Relaxed structures: amorphous Al44Hf24Si21Y11 oxynitride with 14% N

A learned potential made each cell by melting and quenching, and DFT then relaxed it at 0 K.

A cell of the glass, with its volume free (Al17Hf9N9O52Si8Y4), relaxed in r2SCAN+rVV10:
99
Lattice="10.5998 0 0 0 10.5998 0 0 0 10.5998" pbc="T T T"
O 1.543 3.354 0.019
O 1.747 0.028 0.057
Y 5.305 0.706 0.212
Si 8.267 4.515 0.24
O 6.703 4.139 0.35
O 10.334 8.066 0.477
Al 8.656 1.609 0.652
N 9.4 3.35 0.683
O 3.227 7.205 0.969
O 3.886 9.737 0.984
O 6.531 9.766 1.046
Hf 5.44 8.075 1.132
O 4.363 2.627 1.304
Si 3.718 5.706 1.339
O 8.522 5.813 1.301
O 6.845 1.664 1.696
Al 6.086 3.204 1.653
Hf 0.509 0.422 1.836
Al 9.767 7.148 1.823
O 5.21 6.017 1.926
Y 0.51 4.24 1.96
N 9.167 0.45 2.063
Al 7.445 0.031 2.306
O 2.915 4.607 2.261
Al 7.001 5.894 2.468
O 0.535 6.305 2.506
O 6.986 7.672 2.54
Al 3.314 9.703 2.657
O 1.559 9.542 2.807
N 1.277 2.12 2.851
O 6.582 4.196 2.982
Hf 3.246 2.635 3.16
O 9.503 8.157 3.236
O 4.339 8.405 3.196
O 3.777 0.663 3.369
O 6.571 10.424 3.75
O 10.16 4.075 4.115
O 8.01 6.009 4.051
Al 7.999 7.821 4.078
Y 0.888 7.812 4.27
O 4.988 2.591 4.414
Al 0.708 2.814 4.513
Al 5.969 4.026 4.619
O 2.342 3.595 4.81
O 2.691 6.63 4.813
Hf 5.272 0.587 4.906
Al 8.793 4.743 4.95
O 4.891 5.345 5.017
Hf 4.506 7.574 5.045
O 6.512 8.085 5.15
O 7.425 3.718 5.522
Al 3.166 5.035 5.45
O 4.069 9.64 5.542
O 10.584 1.768 5.616
O 8.781 8.599 5.73
O 1.26 9.656 5.951
O 6.854 0.045 6.273
Si 7.281 9.017 6.272
O 8.936 5.267 6.638
Al 2.753 10.29 6.614
O 3.795 1.26 6.672
N 0.45 7.102 6.664
Al 10.569 8.943 6.98
Si 10.199 1.412 7.103
O 4.474 7.657 7.052
O 3.122 5.159 7.186
O 9.456 10.54 7.241
O 5.827 2.784 7.576
Hf 7.474 3.979 7.594
Si 9.964 6.131 7.608
Al 1.731 6.113 7.709
O 9.014 2.406 7.76
O 6.574 5.719 7.948
N 6.811 8.741 7.872
Si 4.678 1.714 7.963
Al 4.917 9.101 8.069
N 0.877 1.531 8.217
O 3.169 9.738 8.227
N 0.425 4.972 8.322
Hf 7.697 0.134 8.413
O 5.461 0.323 8.524
Y 4.535 6.176 8.725
N 9.156 7.217 8.655
Al 7.33 7.188 8.795
N 0.519 9.282 8.85
O 2.421 7.016 9.013
O 8.587 4.537 9.24
O 3.933 2.18 9.326
Hf 10.544 3.293 9.322
Si 0.701 0.325 9.401
Si 9.786 8.476 9.616
O 4.622 8.389 9.672
O 8.574 9.557 9.717
O 7.432 1.403 9.905
Hf 2.602 8.708 10.007
O 6.485 6.985 10.318
O 10.206 1.084 10.386
Al 3.269 3.273 10.507
O 3.887 4.905 10.486

A cell of the glass, with its volume free (Al16Hf9N8O52Si8Y4), relaxed in r2SCAN+rVV10:
97
Lattice="10.5753 0 0 0 10.5753 0 0 0 10.5753" pbc="T T T"
Al 4.226 4.162 0.03
O 1.342 9.16 0.048
O 5.455 0.528 0.15
Hf 3.619 10.435 0.209
N 9.674 0.212 0.286
O 1.806 0.992 0.305
Al 8.969 3.036 0.256
Al 1.384 2.76 0.402
O 7.518 6.319 0.405
O 7.451 2.096 0.717
Hf 7.429 0.075 1.08
O 2.865 3.532 1.086
O 5.133 7.104 1.051
N 5.575 4.433 1.333
O 10.253 6.943 1.31
N 10.426 2.703 1.417
O 8.405 4.235 1.471
Si 6.247 6.042 1.569
Al 8.714 6.043 1.843
Al 10.355 0.925 2.035
Al 6.821 3.217 2.038
O 3.691 10.293 2.2
O 2.277 7.314 2.513
O 8.79 0.539 2.671
O 5.42 2.13 2.721
Al 9.604 3.652 2.827
Hf 3.919 3.527 2.86
N 7.197 6.387 2.898
Al 0.536 6.749 2.935
O 6.533 10.172 2.853
O 9.854 5.401 3.132
Al 5 0.432 3.193
O 0.89 0.535 3.351
O 7.843 3.172 3.606
O 4.071 5.37 3.569
Si 2.886 6.43 3.769
Y 2.223 9.422 3.785
O 2.713 2.502 3.865
O 0.24 8.21 3.917
Al 7.929 10.489 3.99
O 10.468 3.076 4.223
O 1.502 5.683 4.16
Al 7.231 6.861 4.658
O 4.445 0.171 4.798
O 3.388 7.592 4.802
O 7.322 1.096 5.148
Hf 1.215 1.893 5.103
Si 7.439 2.737 5.18
O 8.602 9.481 5.21
O 8.88 6.698 5.293
N 6.244 8.292 5.288
O 5.858 3.284 5.374
Al 9.792 8.185 5.372
Y 10.287 4.931 5.496
O 6.275 5.822 5.814
O 2.076 10.416 5.893
Hf 4.763 7.31 6.247
O 10.328 0.849 6.254
N 8.456 3.422 6.379
Si 5.559 4.5 6.423
O 2.946 2.355 6.499
Hf 6.823 9.846 6.503
Hf 3.898 0.686 6.638
O 0.622 3.205 6.694
O 4.106 5.109 6.717
O 1.206 5.695 6.916
N 0.291 8.327 6.865
Al 0.664 10.078 6.932
O 4.87 9.159 7.195
O 5.763 0.962 7.323
O 2.865 7.653 7.517
Si 1.255 7.148 7.615
O 6.325 4.091 7.841
Si 8.004 4.23 7.833
Hf 9.963 2.095 7.905
Y 2.402 4.001 7.852
O 7.747 8.816 7.875
O 8.377 5.789 8.011
O 8.338 0.724 8.344
Al 3.611 8.946 8.36
O 3.237 0.032 8.644
O 0.487 0.219 8.584
O 5.639 7.046 8.886
Y 6.292 2.033 9.09
N 8.59 3.286 9.088
O 1.113 6.784 9.196
Hf 7.688 7.245 9.166
Al 8.683 9.804 9.212
O 0.907 2.994 9.301
O 4.278 3.008 9.321
O 9.487 8.222 9.547
O 3.66 5.68 9.937
O 3.851 8.497 10.037
Si 4.553 7.005 10.118
Si 0.622 10.556 10.206
Al 0.324 7.692 10.417
O 7.36 9.228 10.352

A cell of the glass, with its volume free (Al17Hf10N9O54Si8Y4), relaxed in r2SCAN+rVV10:
102
Lattice="10.6204 0 0 0 10.6204 0 0 0 10.6204" pbc="T T T"
O 3.835 6.077 0.079
N 0.69 10.533 0.113
O 7.721 7.369 0.189
O 8.796 3.672 0.348
O 6.366 5.185 0.293
O 2.798 8.794 0.324
O 0.905 2.726 0.898
O 5.311 8.06 0.93
O 6.167 0.015 1.013
Si 7.86 10.566 1.033
O 3.473 0.691 1.103
Al 1.7 1.082 1.079
Si 0.199 6.234 1.186
O 0.638 7.86 1.238
O 8.55 1.235 1.686
Y 3.215 7.233 1.803
Al 6.928 7.937 1.796
Al 8.675 2.92 1.927
O 4.597 4.155 1.939
O 9.372 5.846 1.92
Al 6.273 4.848 1.991
O 1.355 5.403 2.071
N 8.238 9.281 2.104
Al 0.903 3.67 2.365
Hf 4.7 10.48 2.573
O 1.192 0.841 2.776
O 7.282 3.646 2.778
N 6.982 6.368 2.923
Y 10.432 9.551 3.074
O 10.01 3.316 3.17
O 3.477 9.024 3.177
O 2.143 3.033 3.425
Si 8.605 6.039 3.401
O 6.12 8.75 3.474
O 6.255 0.604 3.656
O 4.113 6.168 3.664
Al 7.508 9.927 3.711
O 3.803 1.203 3.847
Hf 3.727 4.222 3.799
O 9.676 7.211 3.922
Si 2.144 1.296 4.066
O 1.457 7.707 4.241
O 5.293 3.322 4.476
Al 7.05 3.874 4.647
N 9.063 10.262 4.601
Hf 5.696 7.101 4.659
N 8.559 5.005 4.769
O 1.859 10.365 4.756
Al 9.993 3.859 4.945
Al 2.755 8.756 4.857
Si 0.314 6.823 4.98
N 0.767 5.166 5.245
Hf 5.456 1.421 5.332
O 7.393 2.307 5.378
O 2.005 1.895 5.638
O 4.303 8.166 5.622
O 6.129 5.242 5.83
O 3.39 4.496 5.947
Hf 8.626 0.743 6.148
O 6.781 7.869 6.187
O 6.709 10.595 6.227
O 4.145 0.106 6.285
N 9.884 2.536 6.28
O 10.301 7.441 6.341
Al 2.38 0.115 6.487
Si 1.912 5.016 6.543
O 2.122 8.978 6.634
Al 4.93 4.452 6.942
Y 8.213 6.304 6.896
Al 0.932 2.275 7.02
O 5.3 2.692 7.149
Hf 5.464 9.229 7.088
O 2.201 6.341 7.335
O 1.392 3.876 7.617
O 9.82 10.32 7.618
Al 10.328 8.573 7.692
O 1.6 0.846 7.895
Al 9.032 2.921 7.942
Al 2.425 7.902 7.994
O 7.619 1.926 8.125
O 9.155 4.596 8.312
O 8.931 7.818 8.404
O 5.4 0.399 8.497
Si 6.012 1.903 8.458
O 4.69 5.105 8.542
O 4.084 8.22 8.526
O 7.05 5.978 8.645
O 10.356 2.166 8.902
O 6.335 8.664 8.942
Al 0.199 0.389 9.004
N 0.995 8.495 8.967
Al 7.969 8.625 9.568
Hf 0.689 3.836 9.734
Hf 5.497 6.806 9.666
O 5.608 2.654 9.805
O 2.61 3.49 9.914
Hf 8.427 5.429 10.112
O 8.356 10.212 10.145
Y 4.593 9.911 10.18
N 0.009 5.666 10.275
Hf 4.355 4.117 10.377
Si 1.234 8.937 10.545

A cell of the glass, with its volume free (Al18Hf9N9O55Si8Y5), relaxed in r2SCAN+rVV10:
104
Lattice="10.727 0 0 0 10.727 0 0 0 10.727" pbc="T T T"
O 7.299 2.421 0.089
Al 7.797 4.277 0.366
Y 1.376 2.941 0.548
Y 4.392 5.288 0.64
O 4.872 1.829 0.84
O 0.815 5.784 0.879
O 1.592 0.759 0.96
Al 8.768 1.885 0.973
O 9.34 3.581 1.064
Hf 7.895 8.158 1.087
O 8.345 5.888 1.19
O 3.608 9.745 1.167
O 6.282 4.241 1.567
O 5.794 6.796 1.603
Al 1.404 7.244 1.723
N 9.379 9.293 1.676
Si 2.307 10.361 1.834
Hf 5.065 8.647 1.855
O 1.276 9.039 1.899
O 6.715 9.887 1.92
O 3.227 3.618 2.011
O 3.069 6.94 2.309
Hf 10.075 5.08 2.359
O 8.569 1.402 2.615
Hf 5.045 2.777 2.651
O 0.751 3.638 2.65
O 0.106 7.028 2.902
Hf 6.828 5.718 3.112
O 7.793 7.551 3.098
Al 10.319 8.8 3.144
O 2.588 0.11 3.399
O 5.655 1.094 3.437
Si 6.403 10.416 3.475
Al 2.289 3.528 3.654
O 4.804 5.621 3.655
Si 3.373 6.278 3.826
Si 9.106 0.57 3.902
N 5.468 9.047 3.926
N 10.67 10.624 3.929
N 8.844 4.629 3.982
O 6.331 3.671 4.077
O 2.229 5.198 4.334
O 3.901 3.066 4.41
Si 1.411 0.473 4.473
N 7.757 10.437 4.553
Al 7.912 3.179 4.667
O 1.316 2.119 4.778
O 9.633 8.44 4.778
O 9.14 1.859 5.01
O 7.004 6.354 5.04
Hf 7.557 8.312 4.984
O 3.062 7.312 5.059
Al 5.188 3.659 5.631
Al 9.467 5.171 5.636
O 0.062 6.266 5.644
Y 4.199 9.202 5.786
Al 10.621 2.343 5.874
O 2.013 10.539 5.919
Al 1.823 6.232 6.021
O 7.088 3.055 6.306
Al 10.406 7.887 6.256
O 5.139 0.351 6.513
O 5.141 5.243 6.606
O 5.957 8.061 6.553
N 10.067 3.797 6.715
Al 6.529 6.308 6.744
O 8.202 5.415 6.942
O 1.325 7.837 6.979
Y 7.216 0.721 7.109
O 4.432 3.017 7.122
O 0.24 1.197 7.184
N 8.892 8.015 7.234
N 2.148 5.04 7.375
Si 1.606 0.348 7.471
Al 4.403 1.397 7.693
Al 8.271 3.706 7.657
Al 0.608 4.217 7.994
O 3.736 8.82 8.034
O 2.761 1.212 8.112
O 8.467 2.083 8.245
Hf 3.944 4.715 8.246
O 7.016 9.62 8.362
O 6.753 6.659 8.52
Al 2.095 8.422 8.469
Si 8.563 9.111 8.511
O 1.245 9.956 8.579
O 9.424 10.469 8.568
Hf 8.776 6.421 8.812
Hf 5.487 8.164 8.845
Al 9.977 1.508 8.87
O 10.678 5.631 8.927
O 5.647 1.333 8.957
O 0.446 2.88 9.183
O 8.105 4.526 9.341
O 4.349 6.434 9.385
O 5.155 3.765 9.81
Al 1.359 5.945 9.939
N 8.903 8.169 9.91
O 1.673 7.68 10.02
O 2.547 4.601 10.067
Si 5.722 2.275 10.284
O 9.902 1.135 10.64
O 6 8.623 10.688
Y 10.605 9.755 10.688

A cell of the glass, with its volume free (Al16Hf9N8O52Si8Y4), relaxed in r2SCAN+rVV10:
97
Lattice="10.5296 0 0 0 10.5296 0 0 0 10.5296" pbc="T T T"
O 8.453 10.254 0.33
Si 1.839 8.805 0.375
Si 5.5 2.221 0.482
O 9.336 5.696 0.631
O 3.549 8.748 0.593
Al 7.378 8.841 0.568
O 2.872 3.858 0.731
O 1.334 10.245 0.832
O 4.29 1.181 0.854
Y 2.142 1.691 0.9
O 4.517 6.161 0.925
Al 8.371 1.282 1.083
O 5.513 3.651 1.143
Y 1.067 5.182 1.16
O 6.617 1.323 1.297
O 1.619 7.514 1.381
Al 4.193 4.485 1.868
O 8.422 7.889 1.891
O 6.274 9.201 2.044
O 0.537 3.104 2.101
Al 8.83 6.238 2.334
Hf 3.518 7.475 2.344
Hf 4.968 0.245 2.567
O 8.723 1.979 2.677
O 2.834 5.425 2.68
O 3.181 1.305 3.025
O 10.514 5.9 3.013
Al 7.545 8.639 3.166
Si 10.144 2.59 3.305
O 7.586 5.688 3.406
O 3.95 9.186 3.375
O 8.369 10.058 3.737
O 4.601 3.979 3.75
O 4.801 6.622 3.861
Al 7.731 1.145 3.961
O 0.256 1.274 4.018
N 5.929 1.185 4.141
O 2.172 7.278 4.159
O 10.045 8.027 4.241
Al 3.588 5.398 4.303
Si 0.568 6.821 4.263
O 9.621 3.542 4.515
Al 6.465 6.346 4.571
O 1.55 9.845 4.6
Hf 2.209 1.307 4.699
O 7.002 8.013 4.652
Al 5.474 2.857 4.85
Hf 10.159 9.86 4.955
N 1.901 3.297 5.255
Hf 3.3 8.882 5.375
O 8.53 1.109 5.555
O 6.979 3.46 5.634
Al 0.305 4.152 5.661
O 0.46 5.923 5.657
O 3.31 5.465 6.015
Y 6.927 9.773 6.123
Al 8.528 2.727 6.232
N 3.081 0.297 6.313
O 5.046 8.563 6.288
Si 2.981 3.914 6.427
O 6.1 5.793 6.408
N 4.503 3.053 6.578
N 10.393 9.144 6.842
O 2.371 8.142 6.938
N 9.969 3.464 7.167
Al 5.804 7.34 7.338
O 7.458 7.924 7.28
O 5.926 0.507 7.543
Hf 6.154 4.048 7.553
N 2.037 4.081 7.84
Hf 1.555 9.895 7.801
Hf 4.132 1.236 7.884
O 7.67 2.641 7.859
Y 1.338 6.56 7.854
Al 9.016 8.461 7.866
O 0.952 1.32 8.03
O 8.358 10.118 8.02
Si 0.774 2.939 8.144
O 9.703 6.946 8.713
N 4.824 7.41 8.879
O 3.436 10.135 8.869
Al 8.961 3.433 8.972
O 7.955 4.934 9.023
Hf 7.287 0.703 9.135
O 4.715 4.726 9.058
O 3.052 2.23 9.341
O 5.705 2.208 9.398
Al 3.049 3.981 9.432
O 1.365 8.497 9.375
O 0.214 3.482 9.628
Al 4.562 9.042 9.637
O 2.595 5.863 9.704
Si 4.266 6.179 9.798
Si 8.602 6.266 9.771
O 6.131 9.726 9.978
O 7.554 7.425 10.055
O 8.505 2.201 10.163

A cell of the glass, with its volume free (Al17Hf9N9O52Si8Y4), relaxed in r2SCAN+rVV10:
99
Lattice="10.6188 0 0 0 10.6188 0 0 0 10.6188" pbc="T T T"
O 1.302 6.25 0
O 5.24 2.235 0.159
O 6.29 6.389 0.171
O 0.643 1.397 0.837
O 7.675 2.406 0.8
Hf 1.913 4.525 0.839
O 4.331 7.679 0.834
O 8.608 4.726 1.197
O 6.083 0.151 1.344
O 3.17 2.952 1.274
O 0.079 8.404 1.341
O 7.094 8.701 1.31
Hf 2.436 0.993 1.381
N 8.979 0.161 1.45
Al 5.02 5.989 1.522
Si 4.83 2.923 1.581
O 5.516 4.33 1.68
Y 2.193 7.695 1.662
O 3.221 5.642 1.794
Hf 7.793 6.978 1.772
O 0.501 4.467 2.144
Hf 5.061 9.115 2.058
Al 8.577 1.752 2.238
O 3.006 9.836 2.17
Al 10.067 9.622 2.397
Al 7.52 10.019 2.476
Si 9.571 4.522 2.569
O 4.946 2.044 2.926
N 5.993 6.893 2.855
O 9.206 5.994 3.167
N 9.284 3.055 3.357
N 8.889 8.657 3.502
O 2.418 1.499 3.562
O 3.834 8.134 3.608
O 0.285 10.6 3.621
O 7.73 0.969 3.651
O 1.138 7.427 3.691
O 6.201 9.602 3.662
Si 5.019 7.149 4.2
Al 10.031 7.288 4.167
Al 3.994 1.713 4.347
Hf 0.607 2.094 4.437
O 6.641 3.921 4.49
Y 2.237 9.629 4.567
N 4.335 5.74 4.823
O 1.317 3.786 4.883
Hf 7.898 2.455 4.975
Y 2.012 5.794 5.044
O 4.29 0.158 5.162
Si 5.348 4.462 5.284
Al 5.743 9.767 5.336
Y 9.27 10.058 5.316
O 4.29 3.093 5.507
O 10.238 6.291 5.648
O 5.501 7.992 5.607
O 9.571 1.628 5.664
O 1.463 0.943 5.906
O 0.338 8.929 5.867
O 2.777 7.655 6.278
O 7.1 10.441 6.327
N 5.721 4.963 6.841
O 7.169 2.471 7.04
O 2.774 5.032 7.137
Hf 4.571 6.661 7.09
Al 3.646 3.496 7.192
Al 1.4 8.366 7.16
Si 10.037 6.01 7.259
Si 1.702 0.883 7.509
O 10.317 4.42 7.507
Al 7.011 0.841 7.786
O 2.948 1.948 7.773
O 8.602 6.419 7.838
N 2.069 9.923 7.896
Al 6.393 3.787 8.004
N 0.681 6.912 8.104
O 0.448 1.576 8.386
O 6.102 7.168 8.426
O 4.788 3.275 8.534
Al 0.253 3.319 8.694
Al 2.058 5.758 8.746
O 5.642 0.744 8.847
O 3.714 6.345 9.033
O 4.317 8.924 9.056
Al 7.504 6.417 9.247
O 7.983 0.881 9.303
Al 4.219 1.724 9.263
O 10.039 9.591 9.3
O 1.695 4.066 9.425
O 7.413 4.382 9.392
Si 2.92 9.685 9.374
Al 4.944 7.45 9.781
O 9.664 3.083 9.974
Hf 10.578 7.832 10.002
N 3.15 0.551 10.171
Hf 9.834 0.683 10.157
O 1.933 8.71 10.244
O 8.752 6.995 10.442
Al 6.538 1.016 10.504
Si 8.288 3.684 10.591
